Relaxed point defects in Y2Ti3O9 (Pnma)

Each is one defect in a periodic cell, named by the atoms that it adds and removes. Nearby atoms may have rearranged, and its site needn't be the most stable one. Unless it was free, the lattice is the bulk crystal's, which may come from another functional.

In in place of one Ti atom (InO72Ti23Y16, charge +3), loosely relaxed in r2SCAN:
112
Lattice="0 7.6132 -5.2656 0 7.6132 5.2656 16.3773 0 0" pbc="T T T"
Ti 0.03 7.555 -5.212
Ti 5.544 7.67 -5.159
O 7.209 7.888 -4.23
O 1.554 8.38 -4.148
O 12.446 7.895 -4.047
O 4.206 7.942 -3.792
O 9.789 8.135 -3.706
O 15.401 7.815 -3.592
O 13.853 5.709 -3.171
O 2.714 5.744 -2.96
O 8.378 5.739 -3.033
Y 11.256 9.543 -2.699
Ti 2.659 3.948 -2.619
Ti 2.747 7.629 -2.588
Ti 8.261 7.585 -2.636
Ti 13.637 7.655 -2.639
Y 0.179 9.502 -2.573
Ti 8.182 11.373 -2.595
Ti 13.618 11.367 -2.646
Y 5.109 5.708 -2.464
Y 16.104 5.701 -2.532
In 2.835 11.396 -2.407
O 13.673 9.499 -2.279
O 8.075 9.55 -2.154
O 2.464 9.446 -1.877
O 0.944 3.957 -1.688
O 0.944 11.675 -1.663
O 6.634 4.313 -1.561
O 0.981 7.382 -1.638
O 12.136 4.051 -1.457
O 6.622 7.157 -1.532
O 6.715 11.938 -1.479
O 12.159 7.356 -1.424
O 12.159 11.657 -1.445
O 3.927 4.014 -1.229
O 3.947 7.342 -1.179
O 4.199 12.206 -1.188
O 14.832 11.923 -1.067
O 9.205 4.014 -0.969
O 14.747 4.348 -1.047
O 14.844 7.019 -1.013
O 9.25 11.681 -0.988
O 9.194 7.423 -0.939
O 16.158 1.817 -0.581
O 10.735 1.894 -0.531
O 10.728 9.515 -0.525
O 16.186 9.487 -0.361
O 5.456 1.903 -0.315
O 5.312 9.556 -0.309
Ti 16.105 3.566 -0.131
Y 7.977 5.708 -0.073
Y 13.311 13.315 -0.086
Ti 5.537 3.776 0.017
Ti 10.872 3.858 -0.012
Y 13.223 5.729 -0.035
Ti 10.901 7.596 -0.021
Ti 5.545 7.695 -0.035
Ti 16.371 7.701 -0.027
Ti 5.433 11.465 0.05
Ti 10.882 11.492 -0.016
Y 7.979 13.322 0.002
Ti 10.937 15.192 -0.008
Y 8.467 1.905 0.054
Y 3.192 1.96 0.053
Y 8.45 9.531 0.07
Ti 0.01 11.49 0.053
O 10.922 5.715 0.32
Y 3.08 9.361 0.269
O 5.702 5.716 0.425
O 10.989 13.329 0.354
O 0.412 5.527 0.489
O 0.23 13.325 0.522
O 5.737 13.369 0.678
O 1.767 5.06 0.786
O 1.601 3.569 0.892
O 7.187 3.586 0.985
O 7.125 7.891 1.024
O 7.19 11.206 0.994
O 1.545 8.007 1.148
O 1.559 10.854 1.074
O 12.438 3.545 1.189
O 12.424 7.846 1.211
O 12.439 11.147 1.172
O 4.272 3.621 1.393
O 4.162 11.187 1.403
O 9.777 3.315 1.541
O 4.178 7.632 1.492
O 9.774 10.92 1.529
O 15.38 3.516 1.613
O 9.769 8.125 1.563
O 15.381 7.724 1.663
O 15.359 11.222 1.663
O 13.856 5.674 2.109
O 8.196 5.756 2.165
Y 0.212 9.492 2.467
Y 5.453 5.825 2.644
Ti 13.649 7.685 2.626
Y 11.248 9.536 2.565
Ti 8.17 11.379 2.633
Ti 13.587 11.403 2.57
Y 16.047 5.697 2.74
Ti 8.263 7.607 2.651
Ti 2.769 7.706 2.811
O 13.646 9.513 2.94
O 8.082 9.527 3.094
O 2.53 9.48 3.152
O 1.125 7.207 3.654
O 6.677 7.165 3.84
O 12.189 7.344 3.855
O 3.966 7.372 4.135
O 14.866 7.078 4.218
O 9.242 7.376 4.297

In in place of one Ti atom (InO72Ti23Y16, atomic moments summing to 0.8 μB), loosely relaxed in r2SCAN:
112
Lattice="0 7.6132 -5.2656 0 7.6132 5.2656 16.3773 0 0" pbc="T T T"
O 7.201 7.858 -4.275
O 1.571 8.104 -4.17
O 12.421 7.884 -4.082
O 4.227 7.839 -3.803
O 9.775 8.128 -3.718
O 15.36 7.838 -3.6
O 13.826 5.711 -3.179
O 8.371 5.722 -3.077
O 2.772 5.704 -2.926
Ti 13.63 7.65 -2.66
Y 0.217 9.52 -2.667
Y 11.249 9.542 -2.715
Ti 2.713 3.845 -2.595
Y 16.077 5.692 -2.585
Ti 2.637 7.561 -2.649
Ti 8.237 7.611 -2.634
Ti 8.183 11.421 -2.623
Ti 13.648 11.353 -2.649
Y 5.105 5.707 -2.53
O 13.594 9.501 -2.289
O 8.064 9.52 -2.172
O 2.462 9.413 -1.983
O 0.98 4.027 -1.68
O 0.976 7.329 -1.651
O 0.87 11.651 -1.658
O 6.634 4.326 -1.578
O 12.126 4.059 -1.455
O 6.627 7.114 -1.548
O 12.112 11.665 -1.464
O 6.67 11.946 -1.538
O 12.136 7.329 -1.448
O 3.946 4.031 -1.173
O 3.988 7.379 -1.172
O 14.78 4.308 -1.108
O 14.785 7.08 -1.079
O 4.083 11.834 -1.118
O 14.747 11.916 -1.092
O 9.207 4.032 -0.978
O 9.201 7.385 -0.962
O 9.222 11.648 -0.988
O 16.165 1.85 -0.509
O 10.718 1.893 -0.548
O 10.722 9.504 -0.544
O 5.5 1.88 -0.376
O 16.19 9.473 -0.442
O 5.425 9.54 -0.332
Y 7.936 5.697 -0.059
Y 13.298 5.672 -0.088
Y 13.29 13.295 -0.08
Ti 5.554 0.066 0.001
Ti 16.305 0.055 -0.027
Y 3.111 1.863 0.018
Y 8.464 1.915 0.045
Ti 0.01 3.843 0.009
Ti 5.495 3.755 0.028
Ti 10.897 3.855 -0.015
Ti 10.918 7.56 -0.028
Ti 16.32 7.648 -0.022
Ti 5.545 7.711 -0.025
Ti 5.454 11.431 0.032
Ti 0.001 11.478 0.016
Ti 10.908 11.466 -0.018
Y 7.964 13.305 -0.032
Ti 10.916 15.179 -0.025
Y 3.077 9.503 0.145
Y 8.468 9.531 0.052
O 10.964 5.708 0.341
O 10.953 13.323 0.337
O 0.132 5.671 0.479
O 5.67 5.71 0.513
O 0.107 13.302 0.466
O 5.717 13.336 0.596
O 1.516 3.186 0.972
O 7.21 3.59 0.964
O 7.185 7.853 0.985
O 7.222 11.196 0.976
O 1.56 8.121 1.096
O 1.564 10.918 1.061
O 12.419 3.533 1.177
O 12.415 7.891 1.183
O 12.427 11.162 1.175
O 4.36 3.421 1.401
O 4.253 7.894 1.441
O 9.769 3.295 1.534
O 9.773 10.906 1.53
O 4.238 11.163 1.476
O 15.329 3.554 1.638
O 9.772 8.12 1.551
O 15.355 7.826 1.673
O 15.337 11.172 1.656
O 13.811 5.706 2.082
O 8.335 5.722 2.164
O 2.891 5.818 2.179
In 2.705 3.816 2.632
Ti 2.649 7.526 2.629
Ti 8.243 7.612 2.628
Ti 13.625 7.661 2.601
Y 0.249 9.532 2.551
Y 11.245 9.545 2.551
Ti 8.176 11.418 2.626
Ti 13.654 11.356 2.618
Y 5.169 5.731 2.698
Y 16.036 5.707 2.687
O 13.578 9.505 2.973
O 2.504 9.532 3.15
O 8.071 9.509 3.088
O 1.009 7.339 3.617
O 6.628 7.096 3.745
O 12.135 7.331 3.819
O 3.962 7.431 4.1
O 14.781 7.081 4.184
O 9.203 7.378 4.296

In in place of one Ti atom (InO72Ti23Y16, charge +2, atomic moments summing to 0.9 μB), loosely relaxed in r2SCAN:
112
Lattice="0 7.6132 -5.2656 0 7.6132 5.2656 16.3773 0 0" pbc="T T T"
Ti 0.029 7.534 -5.208
Ti 5.524 7.661 -5.202
O 7.193 7.872 -4.261
O 1.562 8.147 -4.16
O 12.449 7.871 -4.055
O 4.212 7.886 -3.824
O 9.784 8.133 -3.718
O 15.388 7.824 -3.572
O 8.372 5.736 -3.064
O 13.871 5.71 -3.132
O 2.716 5.719 -2.967
Ti 13.642 7.656 -2.651
Y 0.244 9.516 -2.669
Y 11.26 9.538 -2.707
Ti 2.704 3.924 -2.628
Ti 2.723 7.589 -2.577
Ti 8.252 7.579 -2.646
Ti 8.195 11.368 -2.621
Ti 13.639 11.367 -2.636
In 2.729 11.468 -2.568
Y 5.132 5.72 -2.515
Y 16.122 5.695 -2.494
O 13.627 9.509 -2.282
O 8.075 9.539 -2.17
O 2.503 9.45 -1.964
O 1.008 3.964 -1.631
O 6.645 4.322 -1.576
O 0.992 7.392 -1.606
O 0.933 11.705 -1.592
O 6.632 7.145 -1.542
O 6.709 11.931 -1.506
O 12.166 4.063 -1.422
O 12.167 7.344 -1.421
O 12.154 11.68 -1.428
O 3.972 4.058 -1.249
O 3.966 7.32 -1.199
O 4.141 12.055 -1.224
O 9.221 4.016 -0.982
O 14.843 4.356 -1.006
O 14.835 7.05 -1.001
O 9.208 7.413 -0.961
O 9.252 11.664 -0.996
O 14.797 11.936 -1.042
O 16.159 1.824 -0.506
O 10.744 1.893 -0.536
O 10.74 9.515 -0.531
O 5.406 1.88 -0.352
O 16.149 9.535 -0.441
O 5.341 9.53 -0.318
Y 7.975 5.701 -0.082
Y 8.475 1.899 0.044
Ti 16.301 3.576 -0.041
Ti 5.519 3.76 -0.018
Ti 10.884 3.859 -0.014
Y 13.263 5.691 -0.048
Ti 10.921 7.581 -0.02
Ti 5.53 7.676 -0.034
Ti 16.298 7.777 -0.036
Ti 5.431 11.442 0
Ti 10.9 11.482 -0.017
Y 7.976 13.309 -0.027
Y 13.307 13.316 -0.048
Ti 10.921 15.177 -0.02
Y 3.125 1.923 0.141
Y 8.463 9.524 0.051
Ti 16.364 11.477 0.051
Y 3.078 9.42 0.176
O 10.933 5.714 0.332
O 5.719 5.712 0.446
O 10.969 13.327 0.363
O 0.406 5.687 0.529
O 0.169 13.311 0.542
O 5.727 13.338 0.615
O 1.51 3.201 1.042
O 7.194 3.566 0.963
O 7.148 7.879 1.005
O 7.195 11.193 0.978
O 1.675 5.724 1.112
O 1.535 8.132 1.138
O 1.55 10.852 1.104
O 12.431 3.553 1.207
O 12.42 7.869 1.217
O 12.452 11.17 1.208
O 4.294 3.632 1.367
O 4.176 11.165 1.394
O 9.778 3.306 1.536
O 4.162 7.668 1.45
O 9.776 10.912 1.528
O 9.769 8.126 1.552
O 15.366 3.579 1.655
O 15.375 7.799 1.673
O 15.368 11.194 1.705
O 13.852 5.702 2.1
O 8.247 5.739 2.156
Ti 8.251 7.597 2.624
Ti 13.641 7.666 2.64
Y 0.23 9.501 2.552
Y 11.253 9.538 2.554
Ti 8.171 11.372 2.617
Ti 13.636 11.382 2.621
Y 16.049 5.706 2.747
Y 5.397 5.774 2.656
Ti 2.762 7.721 2.773
O 13.62 9.51 2.981
O 8.072 9.524 3.091
O 2.57 9.479 3.21
O 1.091 7.273 3.651
O 6.671 7.143 3.793
O 12.171 7.329 3.851
O 3.966 7.235 4.053
O 14.839 7.076 4.211
O 9.237 7.377 4.288

Sc in place of one Ti atom (O72ScTi23Y16, charge +1), loosely relaxed in r2SCAN:
112
Lattice="0 7.6132 -5.2656 0 7.6132 5.2656 16.3773 0 0" pbc="T T T"
Ti 5.475 7.672 -5.203
O 7.174 7.876 -4.269
O 1.533 8.074 -4.171
O 12.415 7.882 -4.08
O 4.203 7.772 -3.791
O 9.755 8.117 -3.718
O 15.333 7.829 -3.637
O 13.821 5.703 -3.183
O 8.351 5.705 -3.087
O 2.737 5.702 -2.915
Ti 13.638 7.646 -2.66
Y 0.199 9.47 -2.671
Y 11.247 9.515 -2.717
O 4.606 11.182 -2.742
Ti 13.662 11.347 -2.666
Ti 8.337 3.847 -2.641
Ti 2.662 3.881 -2.645
Y 16.088 5.697 -2.617
Y 5.052 5.775 -2.604
Ti 2.676 7.612 -2.578
Ti 8.185 7.646 -2.617
O 13.603 9.504 -2.298
O 8.042 9.518 -2.171
O 2.439 9.455 -2.033
O 0.981 4.016 -1.703
O 0.956 7.34 -1.666
O 0.884 11.663 -1.672
O 6.575 4.301 -1.592
O 12.13 4.063 -1.452
O 6.611 7.073 -1.541
O 12.13 7.34 -1.453
O 12.116 11.677 -1.477
O 6.709 11.995 -1.457
O 4.146 11.631 -1.357
O 3.944 7.371 -1.172
O 3.911 4.022 -1.111
O 14.794 4.303 -1.109
O 14.789 7.083 -1.101
O 14.739 11.913 -1.105
O 9.184 4.06 -0.953
O 9.191 7.391 -0.967
O 9.218 11.637 -0.962
O 10.718 1.915 -0.538
O 16.212 1.868 -0.52
O 10.721 9.512 -0.545
O 5.463 9.53 -0.352
O 16.193 9.495 -0.448
Ti 5.553 3.82 -0.184
Y 2.973 1.717 -0.103
O 5.259 1.963 -0.084
Y 13.311 5.695 -0.105
Ti 10.932 11.462 -0.066
Y 13.304 13.325 -0.091
Y 7.981 13.365 -0.054
Ti 10.932 3.846 -0.004
Ti 16.353 3.78 -0.034
Y 7.94 5.738 -0.011
Ti 10.918 7.552 -0.019
Ti 16.357 7.578 -0.022
Ti 5.475 7.683 -0.007
Y 8.478 9.507 0.04
Ti 16.329 11.406 -0.025
Ti 10.918 15.171 -0.019
Y 8.483 1.919 0.081
Y 3.085 9.521 0.102
Ti 5.623 11.348 0.082
O 10.963 5.708 0.34
O 10.959 13.323 0.327
O 0.081 13.307 0.427
O 0.138 5.675 0.468
O 5.61 5.654 0.528
O 5.696 13.344 0.54
O 1.588 3.193 0.929
O 7.178 3.598 0.967
O 7.167 7.827 0.986
O 1.573 8.112 1.043
O 1.564 10.94 1.046
O 7.223 11.166 1.011
O 12.416 3.521 1.176
O 12.413 7.88 1.18
O 12.422 11.151 1.171
O 4.28 7.943 1.426
O 4.226 11.248 1.367
O 9.754 8.133 1.541
O 9.76 3.302 1.553
O 15.355 3.549 1.631
O 15.356 7.819 1.648
O 9.788 10.91 1.565
O 15.34 11.181 1.648
O 13.815 5.694 2.065
O 8.302 5.73 2.2
O 2.916 5.788 2.162
Sc 2.559 3.871 2.53
Y 0.245 9.5 2.526
Ti 8.182 3.839 2.632
Ti 2.706 7.529 2.553
Ti 13.649 7.656 2.597
Y 11.27 9.498 2.558
Ti 13.643 11.357 2.594
Y 16.035 5.724 2.683
Y 5.208 5.815 2.726
Ti 8.197 7.681 2.65
O 2.521 9.529 3.049
O 13.592 9.504 2.957
O 8.067 9.541 3.114
O 1.04 7.37 3.594
O 6.636 7.201 3.773
O 12.132 7.358 3.811
O 3.96 7.417 4.066
O 14.782 7.091 4.154
O 9.217 7.408 4.285
Ti 16.347 7.603 5.241

Sc in place of one Ti atom (O72ScTi23Y16, charge +3), loosely relaxed in r2SCAN:
112
Lattice="0 7.6132 -5.2656 0 7.6132 5.2656 16.3773 0 0" pbc="T T T"
Ti 0.025 7.569 -5.209
Ti 5.535 7.658 -5.194
O 7.196 7.876 -4.251
O 1.548 8.356 -4.154
O 12.448 7.888 -4.045
O 4.199 7.912 -3.827
O 9.781 8.133 -3.715
O 15.407 7.821 -3.584
O 13.865 5.716 -3.166
O 2.708 5.747 -2.966
O 8.366 5.738 -3.044
Y 11.245 9.541 -2.707
Ti 2.673 3.944 -2.614
Ti 2.742 7.62 -2.599
Ti 8.238 7.6 -2.637
Ti 13.631 7.655 -2.641
Y 0.196 9.514 -2.582
Ti 8.189 11.388 -2.612
Ti 13.613 11.364 -2.64
Y 5.122 5.716 -2.491
Y 16.114 5.712 -2.53
Sc 2.811 11.412 -2.437
O 13.656 9.502 -2.273
O 8.077 9.545 -2.165
O 2.508 9.518 -1.968
O 0.955 3.976 -1.656
O 6.632 4.319 -1.562
O 1.006 7.401 -1.622
O 0.944 11.673 -1.64
O 12.142 4.052 -1.455
O 6.621 7.147 -1.535
O 6.697 11.934 -1.49
O 12.17 7.353 -1.418
O 12.15 11.667 -1.443
O 3.935 4.045 -1.226
O 3.941 7.364 -1.199
O 4.129 12.053 -1.191
O 9.207 4.016 -0.971
O 14.752 4.36 -1.037
O 14.873 7.014 -0.994
O 9.199 7.421 -0.952
O 9.243 11.676 -0.99
O 14.814 11.923 -1.046
O 16.154 1.833 -0.567
O 10.734 1.899 -0.534
O 10.73 9.519 -0.531
O 16.2 9.495 -0.366
O 5.425 1.896 -0.326
O 5.339 9.542 -0.296
Ti 16.107 3.585 -0.119
Y 7.977 5.71 -0.078
Y 13.3 13.32 -0.079
Ti 5.526 3.781 0.012
Ti 10.879 3.861 -0.022
Y 13.224 5.736 -0.029
Ti 10.894 7.595 -0.019
Ti 5.535 7.688 -0.018
Ti 16.373 7.718 -0.014
Ti 5.436 11.445 0.043
Ti 0.013 11.498 0.046
Ti 10.88 11.489 -0.018
Y 7.97 13.317 -0.008
Ti 10.917 15.189 -0.01
Y 8.463 1.909 0.051
Y 3.191 1.964 0.103
Y 8.449 9.536 0.058
Y 3.082 9.401 0.207
O 10.924 5.721 0.319
O 10.981 13.333 0.353
O 5.705 5.717 0.453
O 0.226 13.333 0.517
O 0.478 5.506 0.572
O 5.721 13.355 0.641
O 1.592 3.496 0.944
O 1.812 4.977 0.877
O 7.176 3.58 0.98
O 7.142 7.879 1.01
O 7.192 11.206 0.994
O 1.573 8.045 1.15
O 1.559 10.856 1.098
O 12.433 3.552 1.195
O 12.432 7.845 1.21
O 12.443 11.159 1.175
O 4.248 3.662 1.387
O 4.173 11.177 1.419
O 9.771 3.316 1.539
O 4.179 7.664 1.458
O 9.776 10.92 1.53
O 15.376 3.525 1.63
O 9.772 8.126 1.555
O 15.399 7.725 1.668
O 15.37 11.229 1.681
O 13.853 5.682 2.116
O 8.222 5.743 2.162
Y 0.215 9.497 2.485
Ti 8.252 7.613 2.642
Ti 13.645 7.68 2.633
Y 11.246 9.536 2.56
Ti 8.171 11.394 2.629
Ti 13.6 11.402 2.568
Y 5.397 5.778 2.676
Y 16.028 5.701 2.78
Ti 2.77 7.738 2.793
O 13.65 9.517 2.937
O 8.079 9.524 3.09
O 2.544 9.495 3.202
O 1.129 7.225 3.64
O 6.675 7.151 3.809
O 12.185 7.353 3.853
O 3.993 7.278 4.068
O 14.858 7.089 4.23
O 9.238 7.377 4.293

Sc in place of one Ti atom (O72ScTi23Y16, atomic moments summing to 0.8 μB), loosely relaxed in r2SCAN:
112
Lattice="0 7.6132 -5.2656 0 7.6132 5.2656 16.3773 0 0" pbc="T T T"
O 7.198 7.843 -4.282
O 1.565 8.113 -4.185
O 12.42 7.88 -4.081
O 4.234 7.865 -3.816
O 9.767 8.125 -3.726
O 15.351 7.836 -3.61
O 13.824 5.708 -3.178
O 8.363 5.713 -3.082
O 2.766 5.711 -2.947
Ti 13.642 7.656 -2.662
Y 0.229 9.497 -2.672
Y 11.25 9.514 -2.712
Ti 8.212 3.822 -2.629
Ti 2.626 3.882 -2.632
Y 16.074 5.713 -2.591
Ti 2.703 7.593 -2.616
Ti 8.192 7.625 -2.634
Ti 13.641 11.358 -2.649
Y 5.112 5.713 -2.547
O 13.589 9.506 -2.287
O 8.061 9.522 -2.171
O 2.481 9.442 -2.034
O 0.98 4.05 -1.672
O 0.981 7.343 -1.655
O 0.894 11.643 -1.661
O 6.633 4.33 -1.553
O 6.626 7.109 -1.551
O 12.129 4.063 -1.452
O 12.112 11.676 -1.458
O 6.629 11.933 -1.541
O 12.135 7.338 -1.448
O 3.986 4.006 -1.226
O 3.966 7.35 -1.184
O 14.78 4.309 -1.102
O 14.793 7.09 -1.091
O 3.998 11.682 -1.06
O 14.748 11.915 -1.082
O 9.205 4.037 -0.967
O 9.207 7.388 -0.972
O 9.2 11.651 -0.969
O 10.718 1.9 -0.546
O 16.167 1.871 -0.498
O 10.72 9.512 -0.541
O 16.208 9.485 -0.442
O 5.472 1.88 -0.343
O 5.457 9.517 -0.328
Y 7.94 5.722 -0.052
Y 13.309 5.698 -0.091
Y 13.296 13.319 -0.08
Ti 5.481 0.018 0.013
Ti 16.35 0.053 -0.032
Y 3.096 1.878 0.036
Y 8.468 1.897 0.05
Ti 5.544 3.715 0.011
Ti 16.371 3.829 0.027
Ti 10.918 3.851 -0.027
Ti 10.914 7.554 -0.023
Ti 16.358 7.64 -0.024
Ti 5.477 7.65 0.021
Ti 5.553 11.36 -0.033
Ti 10.918 11.461 -0.012
Ti 16.356 11.469 -0.01
Y 7.956 13.337 -0.035
Ti 10.91 15.174 -0.024
Y 3.093 9.507 0.095
Y 8.47 9.511 0.055
O 10.967 5.705 0.341
O 10.955 13.321 0.337
O 0.126 5.675 0.477
O 5.682 5.721 0.533
O 0.11 13.301 0.457
O 5.703 13.325 0.565
O 1.524 3.214 1.007
O 7.205 3.575 0.97
O 7.195 7.839 0.983
O 7.208 11.185 0.982
O 1.572 8.124 1.079
O 1.579 10.917 1.076
O 12.415 3.526 1.183
O 12.419 7.882 1.184
O 12.422 11.155 1.18
O 4.301 3.556 1.397
O 4.264 7.925 1.444
O 9.77 3.293 1.549
O 9.766 8.118 1.545
O 9.771 10.905 1.547
O 4.235 11.21 1.475
O 15.334 3.551 1.651
O 15.354 7.824 1.661
O 15.349 11.172 1.662
O 13.819 5.701 2.083
O 8.344 5.706 2.178
O 2.849 5.802 2.258
Sc 2.677 3.843 2.623
Ti 8.24 3.817 2.634
Ti 2.707 7.558 2.63
Ti 8.199 7.627 2.629
Ti 13.641 7.657 2.605
Y 0.249 9.503 2.559
Y 11.252 9.521 2.55
Ti 13.668 11.354 2.615
Y 5.13 5.717 2.696
Y 16.058 5.718 2.692
O 13.583 9.505 2.972
O 8.061 9.514 3.095
O 2.498 9.544 3.167
O 0.998 7.375 3.608
O 6.625 7.09 3.726
O 12.132 7.341 3.817
O 3.967 7.395 4.085
O 14.785 7.083 4.172
O 9.205 7.384 4.291

Sc in place of one Ti atom (O72ScTi23Y16, charge +2, atomic moments summing to 0.9 μB), loosely relaxed in r2SCAN:
112
Lattice="0 7.6132 -5.2656 0 7.6132 5.2656 16.3773 0 0" pbc="T T T"
Ti 0.025 7.541 -5.21
Ti 5.517 7.663 -5.228
O 7.183 7.868 -4.273
O 1.561 8.168 -4.155
O 12.447 7.871 -4.047
O 4.206 7.882 -3.848
O 9.779 8.136 -3.722
O 15.396 7.824 -3.568
O 8.361 5.738 -3.07
O 13.874 5.714 -3.13
O 2.718 5.726 -2.978
Ti 8.242 7.575 -2.652
Y 0.24 9.523 -2.652
Y 11.256 9.536 -2.71
Ti 2.706 3.926 -2.626
Ti 2.727 7.585 -2.594
Ti 13.644 7.657 -2.646
Sc 2.716 11.431 -2.564
Ti 8.191 11.366 -2.626
Ti 13.632 11.368 -2.633
Y 5.136 5.729 -2.52
Y 16.128 5.7 -2.495
O 13.635 9.509 -2.279
O 8.068 9.541 -2.175
O 2.533 9.506 -2.017
O 1.015 3.976 -1.619
O 6.643 4.326 -1.579
O 1.014 7.413 -1.608
O 0.954 11.68 -1.578
O 6.629 7.144 -1.546
O 6.693 11.934 -1.514
O 12.168 4.065 -1.418
O 12.177 7.343 -1.412
O 12.155 11.679 -1.426
O 3.976 4.077 -1.254
O 3.964 7.343 -1.214
O 4.102 11.972 -1.243
O 9.217 4.018 -0.983
O 14.842 4.362 -0.998
O 14.861 7.04 -0.988
O 9.209 7.41 -0.968
O 9.243 11.665 -0.996
O 14.798 11.936 -1.034
O 16.154 1.833 -0.509
O 10.741 1.895 -0.538
O 10.74 9.516 -0.535
O 5.391 1.886 -0.357
O 16.175 9.529 -0.417
O 5.352 9.531 -0.319
Y 7.965 5.704 -0.089
Y 8.472 1.896 0.04
Ti 16.29 3.585 -0.04
Ti 5.504 3.767 -0.01
Ti 10.879 3.861 -0.02
Y 13.265 5.699 -0.044
Ti 10.913 7.581 -0.02
Ti 5.523 7.683 -0.024
Ti 16.33 7.764 -0.017
Y 8.46 9.523 0.047
Ti 5.42 11.44 -0.007
Ti 10.892 11.482 -0.014
Ti 16.374 11.479 0.045
Y 7.965 13.31 -0.031
Y 13.301 13.314 -0.043
Ti 10.915 15.178 -0.021
Y 3.074 9.441 0.148
Y 3.121 1.948 0.158
O 10.936 5.716 0.332
O 5.71 5.713 0.45
O 10.967 13.328 0.36
O 0.181 13.317 0.535
O 0.457 5.678 0.551
O 5.71 13.334 0.597
O 7.182 3.566 0.961
O 7.152 7.877 0.995
O 7.197 11.197 0.973
O 1.514 3.214 1.065
O 1.556 8.133 1.145
O 1.555 10.857 1.121
O 12.428 3.554 1.213
O 1.685 5.579 1.234
O 12.423 7.866 1.22
O 12.451 11.175 1.211
O 4.253 3.659 1.365
O 4.168 7.694 1.433
O 4.175 11.161 1.394
O 9.771 3.304 1.534
O 9.776 10.91 1.526
O 9.77 8.128 1.551
O 15.375 3.585 1.663
O 15.388 7.79 1.683
O 15.373 11.206 1.716
O 8.254 5.736 2.147
O 13.859 5.702 2.108
Y 0.235 9.509 2.548
Ti 8.245 7.584 2.617
Ti 13.646 7.668 2.638
Y 11.255 9.538 2.555
Ti 8.158 11.364 2.616
Ti 13.64 11.383 2.617
Y 5.367 5.754 2.654
Y 16.055 5.694 2.763
Ti 2.763 7.74 2.76
O 13.623 9.513 2.979
O 8.063 9.522 3.088
O 2.578 9.488 3.228
O 1.095 7.281 3.646
O 6.665 7.132 3.777
O 12.176 7.333 3.857
O 3.978 7.203 4.018
O 14.842 7.073 4.218
O 9.233 7.374 4.283
